Relaxed point defects in CaEr2S4 (Pnma)

Each is one defect in a periodic cell, named by the atoms that it adds and removes. Nearby atoms may have rearranged, and its site needn't be the most stable one. Unless it was free, the lattice is the bulk crystal's, which may come from another functional.

One Er vacancy (Ca12Er23S48, charge -2, atomic moments summing to 0.6 μB), relaxed in r2SCAN:
83
Lattice="0 -11.5844 0 -12.8706 0 0 0 0 -13.0338" pbc="T T T"
S -3.274 -10.62 -12.703
S -3.294 -6.748 -12.685
S -3.297 -2.911 -12.68
Ca -11.072 -10.617 -12.039
Er -5.097 -8.727 -12.033
Ca -11.165 -6.765 -12.029
Er -5.065 -4.832 -11.986
Ca -11.169 -2.887 -12.034
Er -5.097 -0.93 -12.031
S -0.367 -8.689 -11.494
S -6.864 -6.765 -11.477
S -0.362 -4.829 -11.496
S -6.861 -2.897 -11.479
S -0.368 -0.966 -11.498
S -6.713 -10.62 -11.225
Er -1.878 -10.621 -10.416
Er -1.886 -6.764 -10.419
Er -1.882 -2.894 -10.418
S -10.056 -8.723 -9.881
S -10.065 -4.825 -9.93
S -10.058 -0.933 -9.88
S -3.614 -8.679 -9.634
S -3.633 -4.828 -9.628
S -3.615 -0.98 -9.634
Er -8.328 -6.761 -9.161
Er -8.325 -2.892 -9.162
Er -8.26 -10.619 -9.137
S -0.426 -10.614 -8.056
S -0.441 -6.748 -8.055
S -6.833 -4.829 -8.056
S -0.436 -2.909 -8.052
S -6.838 -8.656 -7.995
S -6.837 -0.996 -7.993
Ca -4.759 -10.617 -7.655
Er -11.515 -8.664 -7.586
Ca -4.742 -6.758 -7.605
Er -11.489 -4.831 -7.601
Ca -4.745 -2.895 -7.607
Er -11.518 -0.983 -7.584
S -9.753 -6.754 -6.853
S -9.758 -2.901 -6.856
S -9.775 -10.619 -6.755
S -3.136 -8.688 -6.172
S -3.136 -4.823 -6.168
S -3.143 -0.967 -6.173
Er -1.41 -10.624 -5.438
Ca -8.087 -8.654 -5.404
Er -1.402 -6.759 -5.428
Ca -8.109 -4.826 -5.424
Er -1.403 -2.889 -5.427
Ca -8.089 -1.002 -5.407
S -6.052 -10.621 -4.982
S -12.466 -8.687 -4.986
S -6.033 -6.738 -4.983
S -12.444 -4.822 -4.992
S -6.032 -2.914 -4.982
S -12.46 -0.97 -4.981
Er -4.592 -8.691 -3.81
Er -4.567 -4.826 -3.83
Er -4.589 -0.961 -3.81
S -9.451 -10.619 -3.731
S -9.231 -6.764 -3.428
S -9.232 -2.891 -3.43
S -2.795 -10.617 -3.111
S -2.798 -6.749 -3.111
S -2.798 -2.906 -3.11
Er -10.987 -8.663 -2.58
Er -10.961 -4.826 -2.63
Er -10.983 -0.99 -2.58
S -12.5 -10.622 -1.554
S -12.525 -6.723 -1.579
S -12.526 -2.929 -1.581
S -5.9 -8.639 -1.533
S -6.039 -4.826 -1.527
S -5.894 -1.024 -1.534
Ca -1.701 -8.685 -1.083
Er -7.797 -6.875 -1.082
Ca -1.706 -4.828 -1.077
Er -7.8 -2.779 -1.084
Ca -1.706 -0.973 -1.083
S -9.607 -8.658 -0.362
S -9.53 -4.826 -0.368
S -9.605 -0.992 -0.361

One interstitial S atom (Ca12Er24S49, charge -2), relaxed in r2SCAN:
85
Lattice="0 -11.5844 0 -12.8706 0 0 0 0 -13.0338" pbc="T T T"
S -3.341 -10.647 -12.668
S -3.341 -6.733 -12.67
S -3.334 -2.9 -12.659
Ca -11.141 -10.653 -11.974
Ca -11.142 -6.726 -11.974
Ca -11.077 -2.896 -11.978
S -7.337 -2.896 -11.994
Er -5.025 -8.689 -11.928
Er -5.182 -4.701 -11.777
Er -5.18 -1.094 -11.774
S -0.298 -8.691 -11.55
S -6.89 -10.61 -11.475
S -6.89 -6.77 -11.475
S -0.349 -4.797 -11.486
S -0.351 -0.997 -11.485
Er -1.825 -10.594 -10.443
Er -1.823 -6.785 -10.445
Er -1.949 -2.9 -10.339
S -9.993 -4.834 -9.969
S -9.993 -0.957 -9.968
S -10.057 -8.688 -9.922
S -5.497 -2.899 -9.916
S -3.592 -8.688 -9.627
S -3.43 -5.013 -9.51
S -3.429 -0.784 -9.508
Er -8.041 -2.898 -9.335
Er -8.307 -10.611 -9.119
Er -8.309 -6.763 -9.12
S -0.395 -10.62 -8.053
S -0.4 -6.755 -8.056
S -6.793 -8.686 -8.039
S -0.422 -2.9 -8.04
S -6.857 -4.938 -7.892
S -6.86 -0.856 -7.893
Er -11.441 -4.805 -7.67
Er -11.442 -0.991 -7.669
Ca -4.71 -10.618 -7.624
Er -11.482 -8.684 -7.618
Ca -4.709 -6.755 -7.62
Ca -4.775 -2.893 -7.39
S -9.68 -2.898 -6.979
S -9.776 -10.612 -6.848
S -9.772 -6.765 -6.844
S -3.103 -8.689 -6.172
S -3.106 -4.824 -6.118
S -3.109 -0.967 -6.118
Er -1.362 -10.622 -5.447
Ca -8.109 -8.69 -5.437
Er -1.36 -6.758 -5.448
Ca -8.161 -4.844 -5.433
Er -1.358 -2.895 -5.415
Ca -8.165 -0.951 -5.433
S -12.431 -8.691 -4.976
S -12.422 -4.831 -5.03
S -12.421 -0.96 -5.029
S -6.032 -10.608 -4.94
S -6.032 -6.772 -4.94
S -6.108 -2.895 -4.814
Er -4.532 -8.69 -3.863
Er -4.542 -4.848 -3.828
Er -4.54 -0.945 -3.826
S -9.411 -2.898 -3.572
S -9.241 -10.606 -3.427
S -9.241 -6.772 -3.426
S -2.775 -10.614 -3.097
S -2.776 -6.763 -3.099
S -2.792 -2.898 -3.079
Er -11.044 -4.85 -2.665
Er -11.044 -0.945 -2.666
Er -10.991 -8.69 -2.632
S -12.502 -2.897 -1.555
S -12.516 -10.606 -1.55
S -5.992 -8.688 -1.521
S -12.514 -6.774 -1.55
S -5.966 -4.874 -1.53
S -5.969 -0.923 -1.53
Er -7.774 -2.9 -1.432
Er -7.809 -10.626 -1.08
Ca -1.727 -8.689 -1.057
Er -7.809 -6.752 -1.08
Ca -1.714 -4.823 -1.011
Ca -1.717 -0.974 -1.01
S -9.583 -4.846 -0.469
S -9.581 -0.948 -0.47
S -9.551 -8.688 -0.346

One interstitial S atom (Ca12Er24S49, charge -1, atomic moments summing to 0.7 μB), relaxed in r2SCAN:
85
Lattice="0 -11.5844 0 -12.8706 0 0 0 0 -13.0338" pbc="T T T"
S -3.323 -10.638 -12.667
S -3.325 -6.742 -12.666
S -3.307 -2.896 -12.685
Ca -11.149 -10.637 -11.963
Ca -11.151 -6.743 -11.965
Ca -11.097 -2.896 -11.968
Er -5.036 -8.691 -11.921
Er -5.112 -4.766 -11.879
S -7.356 -2.897 -11.861
Er -5.112 -1.026 -11.877
S -6.878 -10.622 -11.479
S -0.328 -8.689 -11.521
S -6.875 -6.757 -11.478
S -0.346 -4.817 -11.49
S -0.349 -0.977 -11.491
Er -1.84 -10.604 -10.413
Er -1.84 -6.774 -10.413
Er -1.875 -2.899 -10.37
S -5.628 -2.898 -10.138
S -10.058 -8.691 -9.923
S -10.019 -4.833 -9.944
S -10.019 -0.959 -9.943
S -3.603 -8.688 -9.615
S -3.472 -4.93 -9.533
S -3.471 -0.866 -9.534
Er -8.175 -2.898 -9.214
Er -8.31 -10.61 -9.122
Er -8.314 -6.767 -9.124
S -0.406 -10.619 -8.046
S -6.797 -8.686 -8.043
S -0.409 -6.756 -8.047
S -0.416 -2.9 -8.042
S -6.857 -4.913 -7.915
S -6.856 -0.883 -7.915
Ca -4.722 -10.621 -7.606
Er -11.482 -8.686 -7.607
Ca -4.719 -6.753 -7.6
Er -11.456 -4.817 -7.637
Er -11.459 -0.978 -7.636
Ca -4.774 -2.896 -7.486
S -9.712 -2.897 -6.921
S -9.766 -10.612 -6.844
S -9.762 -6.767 -6.842
S -3.109 -8.692 -6.166
S -3.106 -4.822 -6.138
S -3.113 -0.968 -6.141
Er -1.366 -10.619 -5.438
Ca -8.104 -8.691 -5.434
Er -1.365 -6.765 -5.438
Ca -8.142 -4.846 -5.427
Er -1.364 -2.891 -5.422
Ca -8.143 -0.948 -5.427
S -12.426 -8.693 -4.972
S -12.432 -4.831 -5.009
S -12.425 -0.959 -5.007
S -6.029 -10.61 -4.939
S -6.032 -6.769 -4.94
S -6.079 -2.896 -4.869
Er -4.531 -8.688 -3.859
Er -4.534 -4.839 -3.851
Er -4.532 -0.955 -3.85
S -9.36 -2.897 -3.542
S -9.236 -10.613 -3.42
S -9.235 -6.766 -3.419
S -2.778 -10.618 -3.093
S -2.777 -6.758 -3.092
S -2.787 -2.899 -3.091
Er -11.027 -4.845 -2.661
Er -11.026 -0.949 -2.658
Er -10.981 -8.689 -2.633
S -12.492 -10.609 -1.543
S -5.988 -8.689 -1.513
S -12.492 -6.768 -1.542
S -5.972 -4.849 -1.534
S -12.486 -2.898 -1.547
S -5.972 -0.945 -1.534
Er -7.802 -2.896 -1.378
Er -7.807 -10.624 -1.084
Ca -1.7 -8.689 -1.061
Er -7.807 -6.755 -1.083
Ca -1.692 -4.824 -1.04
Ca -1.691 -0.972 -1.044
S -9.563 -4.831 -0.438
S -9.562 -0.962 -0.438
S -9.541 -8.689 -0.342

One interstitial Ca atom (Ca13Er24S48, charge +2), relaxed in r2SCAN:
85
Lattice="0 -11.5844 0 -12.8706 0 0 0 0 -13.0338" pbc="T T T"
S -3.202 -10.588 -12.689
S -3.241 -6.758 -12.693
S -3.2 -2.922 -12.692
Ca -11.141 -10.583 -12.122
Ca -11.157 -2.93 -12.123
Ca -11.056 -6.757 -11.994
Er -4.962 -8.655 -11.909
Er -4.951 -4.855 -11.911
Ca -7.923 -1.024 -11.919
Er -4.682 -0.962 -11.799
S -0.26 -8.664 -11.524
S -6.824 -6.751 -11.457
S -0.265 -4.85 -11.522
S -0.245 -0.964 -11.488
S -6.472 -10.631 -11.028
S -6.398 -2.89 -10.923
Er -1.724 -10.57 -10.421
Er -1.797 -6.761 -10.425
Er -1.73 -2.94 -10.422
S -9.887 -0.973 -10.085
S -9.995 -8.701 -9.966
S -9.994 -4.819 -9.967
S -3.522 -8.673 -9.618
S -3.51 -4.852 -9.619
S -3.372 -0.956 -9.532
Er -8.307 -6.759 -9.135
Er -8.274 -10.553 -8.989
Er -8.283 -2.977 -8.969
S -0.483 -6.754 -8.053
S -0.488 -10.599 -8.043
S -0.496 -2.926 -8.048
S -6.802 -8.662 -7.923
S -6.806 -4.862 -7.908
Ca -4.702 -2.897 -7.873
Ca -4.697 -10.62 -7.834
S -6.824 -0.965 -7.829
Er -11.538 -8.673 -7.655
Er -11.536 -4.838 -7.657
Er -11.583 -0.975 -7.727
Ca -4.732 -6.758 -7.569
S -9.87 -10.647 -6.925
S -9.806 -6.759 -6.879
S -9.866 -2.877 -6.911
S -3.243 -8.724 -6.166
S -3.239 -4.794 -6.167
S -3.35 -0.968 -6.094
Er -1.449 -6.762 -5.465
Er -1.502 -2.901 -5.45
Ca -8.27 -0.96 -5.467
Er -1.504 -10.615 -5.444
Ca -8.206 -8.64 -5.447
Ca -8.205 -4.884 -5.442
S -12.561 -0.964 -5.152
S -12.526 -8.691 -5.018
S -12.53 -4.832 -5.021
S -6.085 -6.766 -4.911
S -6.345 -10.621 -4.4
S -6.345 -2.894 -4.409
Er -4.569 -8.661 -3.817
Er -4.572 -4.861 -3.824
S -9.57 -10.596 -3.729
S -9.579 -2.912 -3.738
Er -4.584 -0.965 -3.71
S -9.232 -6.753 -3.404
S -2.833 -10.624 -3.073
S -2.793 -6.757 -3.096
S -2.835 -2.898 -3.08
Er -11.216 -0.961 -2.862
Er -11.051 -8.656 -2.69
Er -11.051 -4.851 -2.692
Er -7.71 -10.542 -1.888
Er -7.706 -2.982 -1.923
S -12.523 -10.609 -1.585
S -12.524 -2.902 -1.585
S -12.461 -6.752 -1.507
S -5.898 -4.857 -1.45
S -5.904 -8.652 -1.448
S -6.047 -0.981 -1.229
Ca -1.669 -8.672 -1.107
Er -7.758 -6.751 -1.053
Ca -1.67 -4.84 -1.11
Ca -1.65 -0.964 -1.082
S -9.512 -0.96 -0.843
S -9.397 -8.822 -0.498
S -9.393 -4.671 -0.497

One interstitial Er atom (Ca12Er25S48, charge +3), loosely relaxed in r2SCAN:
85
Lattice="0 -11.5844 0 -12.8706 0 0 0 0 -13.0338" pbc="T T T"
S -3.207 -10.591 -12.688
S -3.243 -6.758 -12.693
S -3.208 -2.923 -12.687
Ca -11.175 -10.549 -12.112
Ca -11.182 -2.963 -12.115
Ca -11.065 -6.759 -11.996
Er -4.949 -8.64 -11.922
Er -4.949 -4.874 -11.924
Er -7.938 -0.975 -11.943
Er -4.646 -0.963 -11.806
S -0.286 -8.659 -11.516
S -6.821 -6.758 -11.458
S -0.285 -4.859 -11.514
S -0.236 -0.964 -11.453
S -6.557 -10.633 -11.117
S -6.539 -2.881 -11.095
Er -1.739 -10.572 -10.404
Er -1.816 -6.758 -10.403
Er -1.739 -2.944 -10.404
S -9.819 -0.969 -10.161
S -10 -8.703 -9.963
S -9.998 -4.816 -9.964
S -3.548 -8.685 -9.617
S -3.546 -4.832 -9.619
S -3.408 -0.965 -9.52
Er -8.307 -6.76 -9.142
Er -8.274 -10.529 -8.96
Er -8.277 -2.991 -8.958
S -0.484 -6.757 -8.052
S -0.504 -10.596 -8.035
S -0.506 -2.924 -8.034
S -6.786 -8.667 -7.941
S -6.787 -4.852 -7.937
S -6.809 -0.967 -7.871
Ca -4.673 -10.62 -7.768
Ca -4.674 -2.896 -7.769
Er -11.544 -8.675 -7.652
Er -11.542 -4.841 -7.654
Er -11.615 -0.969 -7.693
Ca -4.722 -6.758 -7.569
S -9.872 -10.658 -6.93
S -9.801 -6.76 -6.888
S -9.871 -2.861 -6.926
S -3.227 -8.72 -6.156
S -3.224 -4.799 -6.157
S -3.335 -0.965 -6.068
Ca -8.198 -8.632 -5.45
Er -1.43 -6.762 -5.455
Ca -8.198 -4.889 -5.451
Ca -8.254 -0.965 -5.476
Er -1.489 -10.602 -5.424
Er -1.49 -2.914 -5.425
S -12.555 -0.966 -5.15
S -12.509 -8.69 -5.015
S -12.512 -4.829 -5.018
S -6.075 -6.76 -4.932
S -6.328 -10.625 -4.415
S -6.33 -2.892 -4.421
Er -4.563 -8.654 -3.818
Er -4.564 -4.863 -3.821
S -9.566 -10.605 -3.737
S -9.568 -2.911 -3.739
Er -4.569 -0.969 -3.708
S -9.217 -6.757 -3.406
S -2.831 -10.623 -3.062
S -2.787 -6.757 -3.095
S -2.83 -2.897 -3.063
Er -11.213 -0.965 -2.875
Er -11.039 -8.655 -2.692
Er -11.041 -4.862 -2.694
Er -7.693 -10.506 -1.924
Er -7.692 -3.016 -1.933
S -12.512 -10.612 -1.588
S -12.511 -2.903 -1.589
S -5.895 -8.641 -1.454
S -12.456 -6.758 -1.507
S -5.892 -4.876 -1.458
S -6.103 -0.972 -1.181
Ca -1.662 -8.672 -1.116
Ca -1.661 -4.844 -1.116
Ca -1.628 -0.966 -1.078
Er -7.765 -6.756 -1.049
S -9.508 -0.967 -0.824
S -9.39 -8.839 -0.5
S -9.391 -4.67 -0.499

One interstitial Er atom (Ca12Er25S48, charge +2, atomic moments summing to 0.6 μB), loosely relaxed in r2SCAN:
85
Lattice="0 -11.5844 0 -12.8706 0 0 0 0 -13.0338" pbc="T T T"
S -3.194 -10.599 -12.69
S -3.247 -6.756 -12.691
S -3.198 -2.917 -12.69
Ca -11.168 -10.558 -12.115
Ca -11.172 -2.957 -12.121
Ca -11.065 -6.758 -11.995
Er -7.906 -0.968 -11.959
Er -4.945 -8.657 -11.922
Er -4.947 -4.857 -11.922
Er -4.675 -0.963 -11.803
S -0.278 -8.663 -11.506
S -6.816 -6.76 -11.463
S -0.276 -4.852 -11.505
S -0.224 -0.965 -11.441
S -6.541 -10.618 -11.092
S -6.531 -2.893 -11.079
Er -1.747 -10.578 -10.41
Er -1.812 -6.758 -10.414
Er -1.747 -2.941 -10.41
S -9.803 -0.965 -10.159
S -10 -8.7 -9.97
S -9.998 -4.818 -9.967
S -3.544 -8.675 -9.613
S -3.543 -4.84 -9.612
S -3.413 -0.967 -9.513
Er -8.302 -6.76 -9.15
Er -8.269 -10.531 -8.969
Er -8.272 -2.986 -8.971
S -0.484 -6.755 -8.054
S -0.502 -10.597 -8.036
S -0.505 -2.923 -8.036
S -6.788 -8.66 -7.932
S -6.791 -4.855 -7.931
S -6.812 -0.967 -7.863
Ca -4.682 -10.622 -7.79
Ca -4.682 -2.895 -7.79
Er -11.539 -8.675 -7.658
Er -11.536 -4.839 -7.658
Er -11.601 -0.969 -7.714
Ca -4.722 -6.756 -7.569
S -9.874 -10.654 -6.937
S -9.799 -6.76 -6.892
S -9.87 -2.864 -6.934
S -3.229 -8.728 -6.157
S -3.224 -4.79 -6.154
S -3.344 -0.966 -6.07
Ca -8.202 -8.634 -5.453
Er -1.441 -6.762 -5.459
Ca -8.202 -4.885 -5.453
Ca -8.258 -0.966 -5.474
Er -1.492 -10.612 -5.426
Er -1.491 -2.902 -5.426
S -12.542 -0.965 -5.155
S -12.516 -8.69 -5.017
S -12.52 -4.83 -5.019
S -6.079 -6.759 -4.928
S -6.329 -10.624 -4.416
S -6.331 -2.894 -4.416
S -9.573 -10.6 -3.75
Er -4.568 -8.652 -3.816
Er -4.568 -4.865 -3.816
S -9.574 -2.92 -3.749
Er -4.575 -0.967 -3.703
S -9.214 -6.758 -3.411
S -2.832 -10.62 -3.062
S -2.785 -6.758 -3.092
S -2.832 -2.898 -3.064
Er -11.206 -0.966 -2.867
Er -11.04 -8.655 -2.688
Er -11.043 -4.862 -2.69
Er -7.708 -10.524 -1.925
Er -7.709 -3.001 -1.93
S -12.511 -10.612 -1.587
S -12.515 -2.906 -1.59
S -5.901 -8.652 -1.455
S -12.46 -6.76 -1.508
S -5.897 -4.865 -1.455
S -6.105 -0.972 -1.176
Ca -1.667 -8.674 -1.093
Ca -1.667 -4.841 -1.091
Ca -1.627 -0.967 -1.054
Er -7.762 -6.756 -1.046
S -9.506 -0.971 -0.828
S -9.39 -8.839 -0.501
S -9.396 -4.677 -0.499

S in place of one Ca atom (Ca11Er24S49, charge +2), loosely relaxed in r2SCAN:
84
Lattice="0 -11.5844 0 -12.8706 0 0 0 0 -13.0338" pbc="T T T"
S -3.263 -10.612 -12.668
S -3.217 -6.769 -12.621
S -3.22 -2.875 -12.636
S -12.007 -10.63 -12.381
Er -5.049 -8.694 -11.951
Er -5.072 -4.821 -12.006
Er -5.048 -0.95 -11.958
Ca -11.031 -6.76 -11.933
Ca -11.036 -2.898 -11.937
S -0.228 -8.985 -11.726
S -0.263 -0.697 -11.741
S -6.836 -10.617 -11.489
S -6.835 -6.75 -11.498
S -6.835 -2.895 -11.496
S -0.371 -4.826 -11.42
Er -1.992 -10.611 -10.275
Er -1.961 -6.611 -10.263
Er -1.943 -3 -10.286
S -10.09 -8.615 -9.892
S -10.041 -4.827 -9.927
S -10.095 -1.035 -9.899
S -3.575 -8.649 -9.611
S -3.668 -4.803 -9.588
S -3.579 -0.989 -9.614
Er -8.409 -10.619 -9.246
Er -8.316 -6.766 -9.133
Er -8.32 -2.886 -9.136
S -0.404 -10.621 -8.088
S -6.82 -8.712 -8.083
S -0.414 -6.787 -8.064
S -0.418 -2.869 -8.065
S -6.822 -0.944 -8.084
S -6.81 -4.826 -8.035
Er -11.437 -8.689 -7.581
Er -11.466 -4.825 -7.606
Er -11.437 -0.969 -7.585
Ca -4.82 -10.62 -7.547
Ca -4.82 -6.771 -7.502
Ca -4.811 -2.884 -7.515
S -9.732 -10.621 -6.86
S -9.745 -6.743 -6.827
S -9.743 -2.91 -6.828
S -3.135 -8.687 -6.178
S -3.117 -4.83 -6.179
S -3.133 -0.968 -6.18
Er -1.387 -10.619 -5.498
Ca -8.109 -8.696 -5.467
Ca -8.105 -0.961 -5.471
Er -1.377 -6.766 -5.427
Ca -8.121 -4.827 -5.443
Er -1.376 -2.893 -5.432
S -12.442 -4.829 -4.979
S -6.056 -10.619 -4.95
S -12.454 -8.716 -4.911
S -6.064 -6.765 -4.936
S -6.061 -2.892 -4.942
S -12.456 -0.94 -4.918
Er -4.565 -8.687 -3.881
Er -4.547 -4.827 -3.886
Er -4.566 -0.97 -3.886
S -9.26 -10.62 -3.401
S -9.212 -6.727 -3.422
S -9.208 -2.939 -3.422
S -2.749 -10.621 -3.116
S -2.806 -6.75 -3.103
S -2.807 -2.907 -3.11
Er -10.873 -8.589 -2.661
Er -10.872 -1.075 -2.672
Er -10.994 -4.833 -2.623
S -5.961 -8.703 -1.51
S -12.472 -6.781 -1.491
S -5.945 -4.832 -1.526
S -12.469 -2.883 -1.502
S -5.963 -0.949 -1.515
S -12.515 -10.629 -1.415
Ca -1.832 -8.626 -1.229
Ca -1.83 -1.033 -1.239
Er -7.783 -6.768 -1.089
Ca -1.648 -4.827 -1.054
Er -7.778 -2.89 -1.085
Er -7.85 -10.622 -1.042
S -9.542 -8.67 -0.354
S -9.546 -0.993 -0.369
S -9.52 -4.827 -0.35

S in place of one Ca atom (Ca11Er24S49, charge -2), loosely relaxed in r2SCAN:
84
Lattice="0 -11.5844 0 -12.8706 0 0 0 0 -13.0338" pbc="T T T"
S -3.336 -6.732 -12.695
S -3.33 -2.897 -12.687
S -3.285 -10.618 -12.628
Ca -11.129 -6.793 -11.954
Er -5.077 -4.822 -11.977
Ca -11.059 -2.913 -11.954
Er -5.034 -8.681 -11.936
Er -5.039 -0.953 -11.929
S -12.614 -10.846 -11.797
S -6.838 -10.608 -11.481
S -0.405 -8.39 -11.494
S -6.864 -6.759 -11.5
S -0.383 -4.793 -11.484
S -6.865 -2.887 -11.504
S -0.35 -1.294 -11.539
Er -1.773 -10.58 -10.358
Er -1.917 -6.704 -10.37
Er -1.94 -2.949 -10.348
S -10.026 -8.62 -9.922
S -10.036 -4.832 -9.933
S -10.033 -1.048 -9.913
S -3.617 -8.667 -9.591
S -3.707 -4.799 -9.605
S -3.607 -0.947 -9.592
Er -8.391 -10.621 -9.232
Er -8.307 -6.768 -9.136
Er -8.302 -2.893 -9.132
S -6.808 -8.709 -8.062
S -6.81 -0.944 -8.06
S -0.439 -6.728 -8.046
S -6.791 -4.831 -8.023
S -0.438 -2.918 -8.046
S -0.444 -10.622 -7.947
Er -11.488 -8.686 -7.683
Er -11.483 -0.966 -7.664
Ca -4.688 -10.614 -7.582
Ca -4.735 -6.785 -7.571
Er -11.463 -4.828 -7.609
Ca -4.741 -2.855 -7.569
S -9.748 -10.62 -6.892
S -9.736 -6.747 -6.857
S -9.735 -2.909 -6.852
S -3.108 -4.821 -6.179
S -3.039 -8.735 -6.097
S -3.043 -0.917 -6.1
Ca -8.112 -8.696 -5.471
Ca -8.111 -0.957 -5.465
Er -1.358 -6.757 -5.437
Ca -8.115 -4.828 -5.441
Er -1.36 -2.89 -5.437
Er -1.199 -10.62 -5.096
S -12.328 -8.583 -5.063
S -12.325 -1.071 -5.051
S -6.033 -10.616 -5.001
S -6.028 -6.754 -4.975
S -12.416 -4.823 -4.99
S -6.03 -2.898 -4.972
Er -4.547 -8.686 -3.861
Er -4.511 -4.826 -3.87
Er -4.55 -0.964 -3.867
S -9.202 -6.737 -3.454
S -9.205 -2.912 -3.455
S -9.182 -10.614 -3.427
S -2.775 -6.756 -3.09
S -2.776 -2.891 -3.089
S -2.943 -10.62 -2.997
Er -10.944 -8.681 -2.666
Er -10.958 -4.825 -2.655
Er -10.938 -0.962 -2.66
S -12.699 -10.611 -2.236
S -12.455 -6.747 -1.569
S -5.985 -4.824 -1.561
S -12.446 -2.896 -1.569
S -5.993 -8.713 -1.517
S -5.984 -0.942 -1.519
Er -7.81 -6.781 -1.109
Er -7.805 -2.866 -1.115
Er -7.883 -10.625 -1.014
Ca -1.617 -8.696 -0.995
Ca -1.649 -4.817 -1.048
Ca -1.628 -0.939 -1.035
S -9.541 -8.658 -0.395
S -9.519 -4.83 -0.37
S -9.541 -1.003 -0.391

S in place of one Ca atom (Ca11Er24S49, charge -4), relaxed in r2SCAN:
84
Lattice="0 -11.5844 0 -12.8706 0 0 0 0 -13.0338" pbc="T T T"
S -3.346 -6.749 -12.744
S -3.352 -2.905 -12.746
S -3.228 -10.617 -12.583
Ca -11.16 -6.803 -11.982
Er -5.048 -4.83 -11.981
Ca -11.166 -2.849 -11.983
Er -5.005 -8.712 -11.898
Er -5.007 -0.936 -11.9
S -0.454 -8.526 -11.646
S -0.453 -1.123 -11.649
S -6.862 -10.616 -11.499
S -6.821 -6.756 -11.516
S -0.371 -4.828 -11.537
S -6.816 -2.901 -11.519
Er -1.889 -2.9 -10.451
Er -1.892 -6.748 -10.449
Er -1.392 -10.619 -10.306
S -9.915 -8.297 -10.022
S -9.912 -1.356 -10.022
S -10.003 -4.826 -9.936
S -11.619 -10.619 -9.764
S -3.662 -4.823 -9.657
S -3.54 -8.706 -9.606
S -3.545 -0.95 -9.606
Er -8.782 -10.617 -9.457
Er -8.209 -6.702 -9.091
Er -8.205 -2.951 -9.091
S -6.823 -8.736 -8.127
S -0.453 -6.736 -8.102
S -0.456 -2.92 -8.1
S -6.826 -0.916 -8.123
S -6.682 -4.831 -7.964
Er -11.585 -8.806 -7.848
Er -11.587 -0.849 -7.848
Ca -4.707 -10.62 -7.66
Er -11.428 -4.827 -7.669
S -0.786 -10.621 -7.626
Ca -4.705 -6.834 -7.61
Ca -4.715 -2.82 -7.611
S -9.744 -10.622 -6.928
S -9.755 -6.759 -6.87
S -9.753 -2.898 -6.873
S -3.115 -4.824 -6.207
S -3.118 -8.702 -6.072
S -3.12 -0.956 -6.076
Ca -8.14 -8.703 -5.567
Ca -8.14 -0.955 -5.563
Er -1.359 -6.772 -5.484
Er -1.359 -2.882 -5.482
Ca -8.158 -4.829 -5.45
Er -1.256 -10.624 -5.066
S -12.362 -8.61 -5.053
S -12.357 -1.048 -5.051
S -6.064 -10.62 -5.011
S -6.064 -6.757 -4.989
S -12.432 -4.826 -5.017
S -6.063 -2.9 -4.984
Er -4.604 -8.684 -3.873
Er -4.545 -4.83 -3.915
Er -4.602 -0.972 -3.875
S -9.215 -2.91 -3.451
S -9.218 -10.617 -3.447
S -9.217 -6.743 -3.447
S -2.8 -6.75 -3.127
S -2.803 -2.91 -3.129
S -2.997 -10.619 -2.979
Er -10.974 -8.694 -2.675
Er -10.966 -4.824 -2.674
Er -10.971 -0.96 -2.676
S -12.668 -10.621 -1.992
S -12.481 -6.744 -1.613
S -5.997 -4.82 -1.589
S -12.482 -2.906 -1.612
S -5.997 -8.713 -1.509
S -5.988 -0.948 -1.511
Ca -1.707 -8.687 -1.078
Er -7.811 -6.778 -1.098
Ca -1.671 -4.826 -1.096
Er -7.816 -2.868 -1.097
Ca -1.709 -0.968 -1.075
Er -7.879 -10.627 -1.039
S -9.538 -8.661 -0.421
S -9.537 -4.824 -0.376
S -9.548 -0.994 -0.419
